Relaxed point defects in Mg3Se2S (Cc)

Each is one defect in a periodic cell, named by the atoms that it adds and removes. Nearby atoms may have rearranged, and its site needn't be the most stable one. Unless it was free, the lattice is the bulk crystal's, which may come from another functional.

Ni in place of one Mg atom (Mg23NiS8Se16, charge +2, atomic moments summing to 1.7 μB), relaxed in r2SCAN+rVV10:
48
Lattice="-5.943 6.1895 6.7325 -5.943 -6.1895 6.7325 8.3428 6.1895 6.7328" pbc="T T T"
Mg -1.16 -0.926 3.342
Ni -1.188 3.029 3.442
Se 1.058 3.117 4.128
S -2.241 1.206 4.197
Mg -5.915 -5.285 6.739
Mg -2.345 1.019 6.735
Mg -2.344 -2.993 6.771
Mg -5.818 -0.969 6.848
Mg 1.118 3.167 6.821
Mg 4.848 5.14 6.807
Mg -5.978 3.174 6.876
Mg -2.25 5.107 6.854
S -3.499 -0.98 7.572
Se 0.038 1.026 7.631
Se 3.558 3.062 7.564
S 0.045 5.181 7.641
S 7.155 5.193 7.633
Se -3.533 3.07 7.671
Mg -3.57 -0.901 10.02
Mg 3.546 3.017 10.148
Mg 0.023 5.244 10.117
Mg -3.467 7.168 10.094
Mg 0.106 1 10.204
Mg -7.005 1.06 10.182
Mg 3.674 7.265 10.208
Mg -0.013 9.193 10.175
Mg -3.527 3.015 10.256
Se -8.197 -1.206 10.938
Se -8.295 3.146 10.941
Se -1.203 -1.07 10.98
S -4.713 1.005 11.013
S 2.435 1.006 11.018
Se -4.717 5.156 10.996
Se 2.442 5.158 11.027
S -1.188 7.202 10.977
Se 2.416 9.316 11.043
Se -1.071 3.114 11.071
Mg -1.201 7.146 13.436
Mg -4.722 0.953 13.477
Mg -1.215 3.173 13.642
Mg -4.63 5.15 13.558
Se -9.441 1.036 14.27
Se -5.874 3.063 14.35
Se -2.317 1.022 14.396
S -2.324 5.19 14.398
Se 1.192 7.222 14.375
Se 1.296 3.072 14.559
Mg -2.391 5.205 16.839

Ni in place of one Mg atom (Mg23NiS8Se16, charge +4), relaxed in r2SCAN+rVV10:
48
Lattice="-5.943 6.1895 6.7325 -5.943 -6.1895 6.7325 8.3428 6.1895 6.7328" pbc="T T T"
Mg -1.064 -0.915 3.239
Ni -1.222 2.783 3.554
Se 0.99 3.075 4.015
S -2.266 1.029 4.263
Mg -5.873 -5.231 6.734
Mg -2.282 -3.014 6.713
Mg -2.297 0.903 6.837
Mg 1.112 3.144 6.767
Mg 4.877 5.146 6.805
Mg -5.777 -0.985 6.927
Mg -5.818 3.206 7.01
Mg -2.286 4.964 7.069
Se 3.543 3.097 7.512
S 7.213 5.206 7.548
S -3.468 -1.074 7.613
Se 0.095 1.008 7.628
S 0.033 5.128 7.633
Se -3.465 2.907 7.872
Se -7.009 -3.116 7.988
Mg -3.555 -0.908 10.03
Mg -6.804 1.559 10.034
Mg -3.465 7.121 10
Mg 3.493 3.153 10.075
Mg 0.002 5.232 10.104
Mg 0.089 1.106 10.184
Mg 3.729 7.069 10.164
Mg -3.427 2.933 10.435
Se -8.362 3.306 10.906
Se -4.679 5.111 10.914
S -1.199 7.221 10.922
Se -8.798 -2.043 11.045
Se -1.162 -0.994 10.984
S 2.404 1.174 11.024
S -4.745 0.941 11.066
Se 2.362 5.198 11.111
Se -1.013 3.147 11.191
Se 3.213 9.517 11.156
Mg -4.611 5.186 13.442
Mg -1.177 7.234 13.374
Mg -4.731 0.897 13.522
Mg -1.156 3.153 13.744
Se -9.38 0.992 14.167
S -2.293 5.236 14.241
Se -5.801 3.084 14.28
Se 1.222 7.269 14.331
Se -2.318 1.01 14.408
Mg -2.679 5.548 16.527
Mg -6.391 3.058 16.679

Ni in place of one Mg atom (Mg23NiS8Se16, charge -2), loosely relaxed in r2SCAN+rVV10:
48
Lattice="-5.943 6.1895 6.7325 -5.943 -6.1895 6.7325 8.3428 6.1895 6.7328" pbc="T T T"
Mg -1.154 -0.956 3.305
Mg -1.158 2.982 3.327
S -2.32 1.002 4.28
Se 1.245 3.085 4.277
Mg -2.342 0.938 6.746
Mg -2.465 -3.131 6.85
Mg 1.209 3.144 6.84
Mg -5.937 3.309 6.816
Mg -2.313 5.216 6.823
Mg 4.996 5.214 6.826
Mg -5.898 -1.134 6.854
S -3.536 -1.028 7.629
Se -3.499 3.057 7.628
Se 3.646 3.106 7.629
S 0.045 5.178 7.627
S 7.249 5.276 7.627
Se 0.053 1.019 7.714
Mg -3.562 -0.995 10.089
Mg 0.041 5.215 10.099
Mg -3.449 7.2 10.072
Mg -7.041 1.043 10.158
Mg -3.555 3.022 10.183
Mg 3.583 2.957 10.216
Mg 3.71 7.221 10.194
Mg 0.023 9.196 10.191
Mg 0.218 1.017 10.354
Se -8.236 -1.071 10.973
Se -1.161 -1.061 10.992
S -4.712 0.997 10.992
Se -8.257 3.135 11.009
Se -1.137 3.124 11.004
Se -4.701 5.15 11.036
Se 2.445 5.146 10.995
S -1.137 7.183 10.995
Se 2.449 9.313 10.979
S 2.488 1.001 11.087
Ni 2.176 0.768 13.253
Mg -4.728 0.958 13.464
Mg -1.145 7.169 13.478
Mg -1.06 3.169 13.583
Mg -4.616 5.148 13.599
Se -9.667 0.984 14.291
Se 1.343 2.876 14.268
Se 1.281 7.25 14.332
Se -2.331 1.051 14.362
Se -5.923 3.052 14.359
S -2.288 5.181 14.382
Mg -2.34 5.285 16.882

Ni in place of one Mg atom (Mg23NiS8Se16, charge -1, atomic moments summing to 1 μB), loosely relaxed in r2SCAN+rVV10:
48
Lattice="-5.943 6.1895 6.7325 -5.943 -6.1895 6.7325 8.3428 6.1895 6.7328" pbc="T T T"
Mg -1.2 -0.964 3.352
Mg -1.188 3.015 3.366
S -2.343 1.015 4.252
Se 1.225 3.123 4.264
Mg -2.414 0.936 6.725
Mg -2.421 -3 6.808
Mg -5.975 3.131 6.828
Mg 1.204 3.167 6.823
Mg -2.258 5.151 6.819
Mg 4.857 5.151 6.834
Ni -5.712 -1.043 6.852
S -3.566 -1.014 7.597
Se 0.022 1.035 7.626
Se -3.529 3.075 7.623
S 7.179 5.183 7.623
Se 3.621 3.055 7.66
S 0.058 5.179 7.661
Mg -3.569 -0.968 10.03
Mg -7.023 1.019 10.092
Mg 0.059 5.229 10.15
Mg 0.101 1.036 10.191
Mg -3.571 3.004 10.177
Mg 3.552 3.057 10.241
Mg -3.462 7.227 10.185
Mg 3.651 7.187 10.242
Mg 0 9.204 10.183
Se -8.278 -1.042 10.99
Se -1.167 -1.04 11.001
S -4.721 0.993 10.993
S 2.416 1.003 11.002
Se -8.274 3.101 10.974
Se -1.157 3.119 11.008
Se -4.73 5.147 10.994
S -1.155 7.199 11.012
Se 2.423 9.326 10.99
Se 2.414 5.152 11.126
Mg -4.733 0.957 13.46
Mg 2.379 1.007 13.48
Mg -1.096 7.139 13.492
Mg -1.109 3.181 13.583
Mg -4.646 5.149 13.558
Se 1.324 3.163 14.298
Se 1.322 7.128 14.287
Se -9.477 1.024 14.361
Se -2.333 1.045 14.39
Se -5.913 3.06 14.352
S -2.331 5.183 14.366
Mg -2.346 5.238 16.832

Ni in place of one Mg atom (Mg23NiS8Se16, charge +1, atomic moments summing to 2.4 μB), relaxed in r2SCAN+rVV10:
48
Lattice="-5.943 6.1895 6.7325 -5.943 -6.1895 6.7325 8.3428 6.1895 6.7328" pbc="T T T"
Mg -1.159 -0.933 3.345
Ni -1.18 3.02 3.438
S -2.248 1.179 4.205
Se 1.075 3.114 4.183
Mg -5.929 -5.258 6.747
Mg -2.343 1.006 6.731
Mg -2.351 -3.002 6.782
Mg -5.835 -0.996 6.847
Mg -5.961 3.177 6.849
Mg 1.144 3.168 6.821
Mg -2.25 5.106 6.839
Mg 4.847 5.142 6.812
S -3.512 -0.99 7.589
Se 0.038 1.028 7.64
Se 3.57 3.065 7.591
S 0.046 5.185 7.642
S 7.16 5.19 7.63
Se -3.534 3.064 7.658
Mg -3.578 -0.928 10.045
Mg 0.026 5.245 10.112
Mg -3.476 7.189 10.122
Mg 0.11 1.011 10.204
Mg -7.011 1.051 10.177
Mg -3.524 3.012 10.224
Mg 3.561 3.021 10.159
Mg 3.688 7.269 10.196
Mg -0.002 9.201 10.174
Se -8.204 -1.191 10.944
Se -1.197 -1.061 10.987
S -4.716 1.007 11.008
S 2.44 1.003 11.02
Se -8.29 3.141 10.958
Se -4.716 5.15 10.997
Se 2.445 5.167 11.026
S -1.183 7.207 10.982
Se 2.416 9.32 11.026
Se -1.088 3.122 11.05
Mg -1.196 7.155 13.443
Mg -4.731 0.961 13.473
Mg -1.206 3.175 13.606
Mg -4.64 5.149 13.557
Se -9.453 1.031 14.294
Se -2.329 1.028 14.384
Se -5.889 3.065 14.355
S -2.331 5.192 14.384
Se 1.203 7.229 14.367
Se 1.253 3.069 14.529
Mg -2.368 5.206 16.831

Ni in place of one Mg atom (Mg23NiS8Se16, charge +3, atomic moments summing to 2.3 μB), relaxed in r2SCAN+rVV10:
48
Lattice="-5.943 6.1895 6.7325 -5.943 -6.1895 6.7325 8.3428 6.1895 6.7328" pbc="T T T"
Mg -1.158 -0.925 3.37
Ni -1.197 3.023 3.466
Se 1.04 3.114 4.139
S -2.239 1.201 4.215
Mg -5.917 -5.292 6.765
Mg -2.359 -2.988 6.809
Mg -2.352 1.018 6.751
Mg 4.86 5.136 6.831
Mg -5.819 -0.983 6.873
Mg -5.961 3.171 6.901
Mg 1.106 3.18 6.851
Mg -2.239 5.113 6.87
S -3.504 -0.978 7.59
Se 0.033 1.025 7.645
Se 3.554 3.069 7.575
Se -3.525 3.078 7.684
S 0.046 5.193 7.663
S 7.159 5.175 7.651
Mg -3.59 -0.897 10.034
Mg 0.024 5.246 10.135
Mg -3.471 7.177 10.116
Mg -6.988 1.049 10.212
Mg 0.118 1.013 10.232
Mg 3.532 3.01 10.176
Mg 3.687 7.242 10.225
Mg -0.007 9.178 10.212
Mg -3.509 3.011 10.272
Se -8.196 -1.21 10.944
Se -8.295 3.128 10.948
Se -1.209 -1.074 10.97
S -4.706 1.014 11.038
S 2.435 0.996 11.045
Se -4.715 5.148 11.013
S -1.195 7.203 10.991
Se 2.418 9.299 11.047
Se -1.059 3.117 11.092
Se 2.438 5.158 11.051
Mg -4.71 0.946 13.502
Mg -1.207 7.146 13.455
Mg -4.602 5.171 13.588
Mg -1.206 3.175 13.662
Se -9.444 1.032 14.286
Se -5.873 3.084 14.346
Se -2.308 1.022 14.406
S -2.31 5.19 14.423
Se 1.191 7.223 14.384
Se 1.309 3.064 14.595
Mg -2.388 5.207 16.862

Mo in place of one Mg atom (Mg23MoS8Se16, charge +4), loosely relaxed in r2SCAN+rVV10:
48
Lattice="-5.943 6.1895 6.7325 -5.943 -6.1895 6.7325 8.3428 6.1895 6.7328" pbc="T T T"
Mg -1.074 -0.941 3.351
Mg -1.169 3.042 3.681
S -2.32 0.988 4.229
Se 1.254 3.087 4.25
Mg -5.826 -5.377 6.653
Mg -2.294 1.087 6.653
Mo -5.837 -1.027 6.79
Mg 1.192 3.15 6.826
Mg -5.831 3.364 6.784
Mg -2.253 5.135 6.828
Mg 4.884 5.16 6.779
S -3.725 -1.031 7.539
Se 0.02 1.022 7.618
Se 3.632 3.096 7.635
S 0.07 5.175 7.613
S 7.173 5.218 7.64
Se -3.511 3.046 7.662
Mg -0.198 5.226 10.004
Mg 3.676 2.809 10.127
Mg 0.089 1.003 10.154
Mg -3.509 3.026 10.219
Mg -3.438 7.201 10.178
Mg 3.767 7.412 10.171
Mg -0.041 9.221 10.158
Mg -3.578 -0.96 10.292
Mg -6.992 1.014 10.424
Se -8.252 3.154 10.915
Se -8.341 -1.035 10.976
Se -1.168 -1.037 10.968
S -4.683 1.038 11.03
S 2.387 0.993 10.998
Se -1.064 3.104 11.027
Se -4.659 5.144 11
S -1.124 7.203 10.998
Se 2.362 9.292 11.034
Se 2.44 5.139 11.174
Mg -8.232 3.013 13.44
Mg -1.411 7.137 13.38
Mg -4.73 0.979 13.501
Mg -1.412 3.186 13.502
Mg -4.672 5.154 13.538
Se 1.356 3.27 14.308
Se 1.338 7.037 14.313
Se -9.467 1.03 14.356
Se -2.314 1.009 14.408
Se -5.906 3.082 14.357
S -2.357 5.187 14.414
Mg -2.425 5.2 16.854

Mo in place of one Mg atom (Mg23MoS8Se16, charge +2, atomic moments summing to 1.7 μB), loosely relaxed in r2SCAN+rVV10:
48
Lattice="-5.943 6.1895 6.7325 -5.943 -6.1895 6.7325 8.3428 6.1895 6.7328" pbc="T T T"
Mg -1.135 -1.018 3.325
Mo -1.18 3.023 3.437
S -2.292 1.116 4.231
Se 1.154 3.121 4.214
Mg -5.895 -5.323 6.707
Mg -2.328 -3.003 6.798
Mg -5.803 -0.932 6.81
Mg -2.347 0.998 6.82
Mg -5.976 3.168 6.847
Mg 4.848 5.14 6.806
Mg 1.163 3.175 6.906
Mg -2.252 5.113 6.92
S -3.512 -1.002 7.599
Se 0.045 1.028 7.64
Se 3.589 3.065 7.594
S 0.051 5.195 7.648
S 7.158 5.185 7.628
Se -3.55 3.066 7.66
Mg -3.522 -0.864 10.039
Mg 3.568 3.014 10.149
Mg 0.028 5.248 10.116
Mg -3.425 7.132 10.109
Mg 0.105 1.015 10.204
Mg -6.981 1.122 10.165
Mg -3.529 3.017 10.225
Mg 3.593 7.253 10.163
Mg -0.004 9.203 10.172
Se -8.25 -1.124 10.974
Se -1.179 -1.058 10.989
S -4.714 1.011 11.014
S 2.435 1.01 11.007
Se -8.304 3.137 10.982
Se -1.095 3.126 11.022
Se 2.44 5.146 11.016
Se -4.72 5.152 10.999
S -1.166 7.207 10.987
Se 2.411 9.319 11.031
Mg -1.199 7.155 13.439
Mg -4.728 0.967 13.476
Mg -1.273 3.177 13.549
Mg -4.644 5.148 13.555
Se -9.454 1.042 14.3
Se -2.322 1.027 14.371
Se -5.876 3.066 14.36
Se 1.254 3.072 14.44
S -2.333 5.194 14.369
Se 1.195 7.226 14.374
Mg -2.454 5.209 16.794

Mo in place of one Mg atom (Mg23MoS8Se16, atomic moments summing to 3.2 μB), loosely relaxed in r2SCAN+rVV10:
48
Lattice="-5.943 6.1895 6.7325 -5.943 -6.1895 6.7325 8.3428 6.1895 6.7328" pbc="T T T"
Mg -1.195 -0.962 3.385
Mg -1.181 2.982 3.434
S -2.377 0.995 4.287
Se 1.221 3.099 4.29
Mg -5.895 -5.311 6.697
Mg -2.388 -3.022 6.841
Mo -5.77 -1.044 6.814
Mg -2.378 0.962 6.755
Mg 1.205 3.146 6.843
Mg -5.9 3.257 6.785
Mg -2.241 5.152 6.754
Mg 4.867 5.148 6.868
Se 0.038 1.014 7.639
Se -3.496 3.095 7.619
S 0.052 5.179 7.592
Se 3.628 3.048 7.658
S 7.18 5.183 7.663
S -3.469 -1.007 7.781
Mg -0.102 5.227 10.034
Mg -3.555 -0.962 10.217
Mg 0.102 1.016 10.193
Mg -7.017 1.06 10.159
Mg -3.577 3.015 10.175
Mg 3.541 3.012 10.215
Mg -3.478 7.222 10.178
Mg 3.643 7.226 10.224
Mg -0.001 9.218 10.188
Se -8.269 -1.04 10.928
Se 2.28 5.15 10.931
S -4.727 1.028 11.026
S 2.424 0.974 10.979
Se -8.314 3.127 11.009
Se -1.162 3.1 10.983
Se -4.729 5.148 10.995
S -1.169 7.214 10.984
Se 2.429 9.347 10.971
Se -1.141 -1.042 11.054
Mg -1.13 7.157 13.44
Mg -4.73 0.983 13.485
Mg -1.139 3.157 13.534
Mg -4.621 5.15 13.549
Se 1.303 2.955 14.324
S -2.289 5.179 14.327
Se 1.301 7.331 14.315
Se -9.451 1.006 14.351
Se -2.325 1.046 14.396
Se -5.898 3.083 14.368
Mg -2.333 5.232 16.78

Mo in place of one Mg atom (Mg23MoS8Se16, charge -2, atomic moments summing to 3.3 μB), loosely relaxed in r2SCAN+rVV10:
48
Lattice="-5.943 6.1895 6.7325 -5.943 -6.1895 6.7325 8.3428 6.1895 6.7328" pbc="T T T"
Mg -1.223 2.983 3.424
Mg -1.166 -0.947 3.554
Se 1.163 3.066 4.312
S -2.389 1.023 4.352
Mg 5.201 5.558 6.541
Mg -5.913 -1.067 6.798
Mg -2.302 0.957 6.829
Mg -5.949 3.258 6.804
Mg -2.332 5.186 6.839
Mg -2.471 -3.085 6.881
Mg 1.236 3.136 6.889
Se 3.728 3.282 7.459
S -3.592 -1.007 7.592
Se -3.534 3.057 7.643
S 0.015 5.171 7.618
Se 0.066 1.045 7.82
S 7.169 5.033 7.915
Mg -3.698 -1.026 10.043
Mg 3.689 3.171 9.993
Mg -0.016 5.212 10.076
Mg -0.037 9.163 10.146
Mg -7.08 1.049 10.159
Mg -3.613 3.027 10.199
Mg -3.481 7.214 10.161
Mg 3.66 7.24 10.186
Mg 0.177 0.951 10.668
S 2.616 1.156 10.696
Se -1.319 -1.158 10.802
Se -8.274 -1.057 11.001
S -4.764 0.993 10.978
Se -1.202 3.148 10.965
Se 2.394 5.171 10.964
S -1.163 7.169 10.999
Se 2.39 9.326 10.967
Se -8.274 3.121 11.062
Se -4.697 5.161 11.12
Mo 2.031 0.625 13.078
Mg -4.755 0.937 13.446
Mg -1.12 3.133 13.516
Mg -1.2 7.225 13.484
Mg -4.634 5.182 13.683
Se -5.933 3.035 14.326
Se 1.235 7.248 14.335
Se -9.606 1 14.364
Se -2.386 1.073 14.371
Se 1.264 3.034 14.362
S -2.278 5.181 14.36
Mg -2.338 5.249 16.836

Mo in place of one Mg atom (Mg23MoS8Se16, charge -1, atomic moments summing to 3.8 μB), loosely relaxed in r2SCAN+rVV10:
48
Lattice="-5.943 6.1895 6.7325 -5.943 -6.1895 6.7325 8.3428 6.1895 6.7328" pbc="T T T"
Mg -1.185 3.007 3.434
Mg -1.173 -0.963 3.483
S -2.356 1.022 4.305
Se 1.23 3.113 4.279
Mg -5.871 -1.063 6.83
Mg -2.37 0.957 6.762
Mg -5.936 3.233 6.817
Mg 1.19 3.166 6.835
Mg -2.304 5.179 6.832
Mg 4.931 5.227 6.788
Mg -2.426 -3.062 6.865
S -3.547 -1.01 7.64
Se -3.521 3.064 7.648
Se 3.634 3.125 7.555
S 0.033 5.183 7.635
Se 0.029 1.038 7.657
S 7.103 5.034 7.821
Mg -3.571 -0.972 10.098
Mg 3.645 3.102 10.104
Mg 0.018 5.228 10.095
Mg -7.036 1.044 10.171
Mg 0.151 1.039 10.249
Mg -3.567 3.022 10.2
Mg -3.456 7.219 10.18
Mg 3.686 7.237 10.186
Mg 0.006 9.197 10.189
S 2.508 1.085 10.734
Se -8.262 -1.043 11.001
Se -1.16 -1.043 10.965
S -4.72 1.006 11.002
Se -8.271 3.109 11.049
Se -1.143 3.129 10.995
Se 2.424 5.172 10.991
S -1.138 7.192 11.007
Se 2.429 9.319 10.985
Se -4.696 5.153 11.058
Mo 2.219 0.712 13.215
Mg -4.75 0.959 13.466
Mg -1.159 7.168 13.479
Mg -1.138 3.175 13.555
Mg -4.631 5.158 13.611
Se -9.518 1.015 14.384
Se -2.35 1.057 14.361
Se -5.914 3.06 14.367
Se 1.248 3.061 14.371
S -2.305 5.183 14.361
Se 1.254 7.241 14.351
Mg -2.323 5.234 16.837

Mo in place of one Mg atom (Mg23MoS8Se16, charge +1, atomic moments summing to 2.5 μB), relaxed in r2SCAN+rVV10:
48
Lattice="-5.943 6.1895 6.7325 -5.943 -6.1895 6.7325 8.3428 6.1895 6.7328" pbc="T T T"
Mg -1.131 -1.052 3.313
Mo -1.294 2.973 3.541
S -2.333 0.9 4.233
Se 1.117 3.181 4.226
Mg -5.94 -5.263 6.746
Mg -2.361 -3.008 6.809
Mg -2.36 0.937 6.76
Mg -5.926 3.169 6.787
Mg 4.86 5.134 6.809
Mg -2.252 5.174 6.84
Mg -5.852 -1.007 6.863
Mg 1.155 3.19 6.855
S -3.539 -1.015 7.631
Se 0.037 1.033 7.628
Se -3.497 3.072 7.6
Se 3.58 3.065 7.61
S 0.043 5.209 7.648
S 7.18 5.156 7.605
Mg -3.551 -0.893 10.076
Mg -6.962 1.145 10.149
Mg 0.001 5.253 10.114
Mg 0.119 1.016 10.193
Mg -3.5 3.043 10.174
Mg 3.559 3.01 10.171
Mg -3.486 7.232 10.162
Mg 3.629 7.176 10.175
Mg 0.024 9.207 10.175
Se -8.19 -0.974 10.95
Se -1.166 -1.055 10.987
S 2.435 0.998 11.023
S -4.683 1.057 10.995
Se -8.309 3.125 10.99
Se -1.093 3.12 11.029
Se 2.396 5.122 11.043
Se -4.702 5.156 10.988
S -1.179 7.225 10.989
Se 2.469 9.31 10.971
Mg -1.184 7.162 13.447
Mg -4.734 0.976 13.457
Mg -1.223 3.167 13.577
Mg -4.637 5.151 13.55
Se -9.483 1.051 14.342
Se 1.224 7.252 14.345
Se -2.334 1.014 14.366
Se -5.892 3.074 14.355
S -2.324 5.194 14.369
Se 1.232 3.06 14.497
Mg -2.346 5.24 16.816

Mo in place of one Mg atom (Mg23MoS8Se16, charge +3, atomic moments summing to 0.9 μB), loosely relaxed in r2SCAN+rVV10:
48
Lattice="-5.943 6.1895 6.7325 -5.943 -6.1895 6.7325 8.3428 6.1895 6.7328" pbc="T T T"
Mg -1.127 -1.046 3.308
Mo -1.176 3.021 3.429
S -2.292 1.192 4.241
Se 1.108 3.098 4.161
Mg -5.883 -5.393 6.68
Mg -2.316 -2.999 6.812
Mg -5.795 -0.894 6.802
Mg 4.84 5.127 6.793
Mg -2.346 0.991 6.875
Mg -5.995 3.146 6.86
Mg 1.151 3.172 6.967
Mg -2.247 5.113 6.976
S -3.522 -1.014 7.611
Se 0.048 1.014 7.636
Se 3.579 3.06 7.582
S 7.143 5.168 7.628
Se -3.56 3.064 7.656
S 0.056 5.204 7.651
Mg -3.507 -0.831 10.039
Mg 3.559 3.008 10.138
Mg 0.034 5.252 10.123
Mg -3.402 7.075 10.092
Mg 3.545 7.249 10.143
Mg 0.098 1.005 10.203
Mg -6.965 1.184 10.165
Mg -3.529 3.01 10.231
Mg -0.006 9.199 10.167
Se -8.272 -1.228 10.969
Se -1.182 -1.067 10.984
S -4.723 1.007 11.024
S 2.43 1.005 10.998
Se -1.088 3.123 11.012
Se -8.325 3.151 10.997
Se -4.732 5.142 10.995
Se 2.443 5.137 11.022
S -1.166 7.206 10.982
Se 2.41 9.312 11.046
Mg -1.213 7.156 13.426
Mg -4.72 0.973 13.484
Mg -1.323 3.17 13.521
Mg -4.647 5.137 13.546
Se -9.463 1.048 14.29
Se -2.309 1.018 14.366
Se -5.869 3.064 14.362
S -2.333 5.189 14.351
Se 1.167 7.21 14.397
Se 1.291 3.054 14.498
Mg -2.528 5.2 16.753

Mn in place of one Mg atom (Mg23MnS8Se16, charge +3, atomic moments summing to 2.2 μB), loosely relaxed in r2SCAN+rVV10:
48
Lattice="-5.943 6.1895 6.7325 -5.943 -6.1895 6.7325 8.3428 6.1895 6.7328" pbc="T T T"
Mg -1.12 -0.991 3.314
Mn -1.167 3.026 3.429
S -2.219 1.265 4.191
Se 1.022 3.11 4.163
Mg -5.892 -5.351 6.704
Mg -2.303 -2.991 6.779
Mg -5.792 -0.909 6.817
Mg -2.34 1.018 6.83
Mg 4.839 5.129 6.8
Mg -5.994 3.162 6.878
Mg 1.131 3.169 6.93
Mg -2.244 5.092 6.945
S -3.504 -1.001 7.58
Se 0.042 1.014 7.64
Se 3.564 3.063 7.574
S 7.144 5.189 7.629
Se -3.561 3.064 7.672
S 0.051 5.2 7.65
Mg -3.526 -0.85 10.011
Mg 3.563 3.018 10.137
Mg 0.034 5.259 10.125
Mg -3.42 7.098 10.07
Mg 0.101 0.997 10.211
Mg -6.963 1.154 10.164
Mg 3.596 7.28 10.164
Mg -0.005 9.196 10.162
Mg -3.511 3.011 10.251
Se -8.183 -1.274 10.928
Se -1.198 -1.079 10.983
S -4.711 0.999 11.018
S 2.44 1.011 11.011
Se -1.063 3.123 11.045
Se -8.304 3.161 10.964
Se -4.716 5.152 10.996
Se 2.455 5.157 11.025
S -1.18 7.213 10.978
Se 2.413 9.322 11.06
Mg -1.219 7.159 13.427
Mg -4.716 0.965 13.481
Mg -1.297 3.176 13.571
Mg -4.639 5.142 13.553
Se -9.448 1.048 14.259
Se -2.309 1.018 14.382
Se -5.861 3.062 14.356
S -2.33 5.197 14.375
Se 1.168 7.208 14.386
Se 1.256 3.079 14.583
Mg -2.487 5.2 16.783

Mn in place of one Mg atom (Mg23MnS8Se16, charge +1, atomic moments summing to 3.8 μB), relaxed in r2SCAN+rVV10:
48
Lattice="-5.943 6.1895 6.7325 -5.943 -6.1895 6.7325 8.3428 6.1895 6.7328" pbc="T T T"
Mg -1.175 -0.956 3.344
Mn -1.188 3.01 3.448
Se 1.166 3.174 4.143
S -2.328 1.077 4.224
Mg -5.901 -5.308 6.71
Mg -2.364 1.004 6.727
Mg -2.351 -2.996 6.78
Mg -5.818 -0.994 6.835
Mg 1.124 3.188 6.81
Mg 4.856 5.139 6.809
Mg -5.956 3.155 6.852
Mg -2.274 5.142 6.858
S -3.505 -0.983 7.588
Se 0.032 1.04 7.618
Se 3.558 3.062 7.568
S 0.035 5.197 7.644
S 7.167 5.169 7.626
Se -3.528 3.073 7.671
Mg -3.533 -0.862 10.032
Mg 3.555 3.009 10.144
Mg 0.005 5.24 10.114
Mg -3.464 7.198 10.125
Mg 0.111 1.025 10.184
Mg -7.019 1.057 10.196
Mg -3.532 3.038 10.237
Mg 3.641 7.221 10.208
Mg 0 9.203 10.175
Se -8.242 -1.096 11.003
Se -1.171 -1.047 10.985
S -4.713 1.032 11.013
S 2.432 0.996 10.995
Se -8.306 3.137 10.958
Se 2.409 5.128 11.02
Se -4.725 5.173 11.003
S -1.178 7.209 10.991
Se 2.416 9.305 11.028
Se -1.093 3.118 11.065
Mg -4.73 0.968 13.474
Mg -1.189 7.145 13.451
Mg -1.19 3.157 13.627
Mg -4.629 5.153 13.564
Se -9.456 1.053 14.315
Se -2.328 1.016 14.391
Se -5.887 3.073 14.356
S -2.316 5.177 14.395
Se 1.208 7.213 14.378
Se 1.334 3.032 14.451
Mg -2.365 5.2 16.848

Mn in place of one Mg atom (Mg23MnS8Se16, charge -1, atomic moments summing to 4.1 μB), loosely relaxed in r2SCAN+rVV10:
48
Lattice="-5.943 6.1895 6.7325 -5.943 -6.1895 6.7325 8.3428 6.1895 6.7328" pbc="T T T"
Mg -1.187 -0.955 3.334
Mn -1.185 3.018 3.857
S -2.392 0.95 4.229
Se 1.335 3.128 4.18
Mg -2.284 1.099 6.658
Mg 0.999 3.157 6.697
Mg -2.171 4.97 6.7
Mg -5.921 -5.184 6.784
Mg -2.407 -3.019 6.808
Mg -5.967 3.185 6.803
Mg 4.832 5.132 6.834
Mg -5.836 -1.071 6.867
S -3.485 -0.941 7.578
Se 3.508 3.069 7.598
S 7.163 5.191 7.607
Se 0.069 0.987 7.69
Se -3.586 3.062 7.678
S 0.073 5.213 7.674
Mg -3.53 -0.937 10.031
Mg -7.032 1.061 10.15
Mg 0.022 5.228 10.116
Mg -3.434 7.214 10.108
Mg 0.119 1.046 10.228
Mg -3.577 3.024 10.219
Mg 3.566 3.02 10.152
Mg 3.659 7.211 10.174
Mg -0.004 9.209 10.173
Se -8.34 -0.961 10.92
Se -1.146 -1.032 11.005
S -4.724 0.998 10.997
S 2.42 1.032 11.036
Se -8.291 3.134 10.97
Se -1.147 3.13 11.036
Se 2.411 5.139 11.027
Se -4.73 5.176 10.996
S -1.141 7.197 11.001
Se 2.425 9.32 10.974
Mg -4.735 0.96 13.461
Mg -1.204 7.177 13.466
Mg -1.07 3.18 13.613
Mg -4.636 5.138 13.553
Se -9.409 0.946 14.291
Se -2.329 1.056 14.347
Se -5.913 3.063 14.345
S -2.324 5.175 14.348
Se 1.219 7.234 14.325
Se 1.299 3.068 14.538
Mg -2.388 5.262 16.809

Mn in place of one Mg atom (Mg23MnS8Se16, atomic moments summing to 4.5 μB), relaxed in r2SCAN+rVV10:
48
Lattice="-5.943 6.1895 6.7325 -5.943 -6.1895 6.7325 8.3428 6.1895 6.7328" pbc="T T T"
Mg -1.177 -0.953 3.358
Mn -1.204 2.997 3.46
Se 1.222 3.126 4.249
S -2.345 1.012 4.269
Mg -5.936 -5.233 6.731
Mg -2.363 0.968 6.735
Mg -2.371 -3.009 6.806
Mg -5.846 -1.032 6.827
Mg -5.949 3.177 6.824
Mg 1.187 3.176 6.809
Mg -2.269 5.147 6.82
Mg 4.864 5.153 6.819
S -3.528 -1.004 7.624
Se 0.04 1.04 7.633
Se -3.527 3.069 7.638
Se 3.61 3.066 7.618
S 0.043 5.184 7.634
S 7.179 5.184 7.63
Mg -3.56 -0.951 10.086
Mg 0.016 5.234 10.096
Mg -7.03 1.04 10.184
Mg 0.111 1.037 10.192
Mg -3.554 3.02 10.196
Mg 3.574 3.02 10.175
Mg -3.462 7.227 10.171
Mg 3.677 7.232 10.194
Mg 0.005 9.208 10.182
Se -8.287 -1.046 10.992
Se -1.158 -1.037 10.994
S -4.717 1.012 11.001
S 2.427 1.012 11.002
Se -8.287 3.129 10.983
Se -1.13 3.127 11.01
Se -4.719 5.157 10.996
Se 2.42 5.152 11.002
S -1.151 7.201 10.995
Se 2.425 9.318 11
Mg -4.738 0.961 13.464
Mg -1.173 7.149 13.457
Mg -1.176 3.175 13.568
Mg -4.642 5.156 13.555
Se -9.47 1.041 14.344
Se -2.335 1.037 14.369
Se -5.895 3.069 14.358
Se 1.25 3.064 14.373
S -2.331 5.186 14.371
Se 1.231 7.231 14.36
Mg -2.356 5.231 16.833
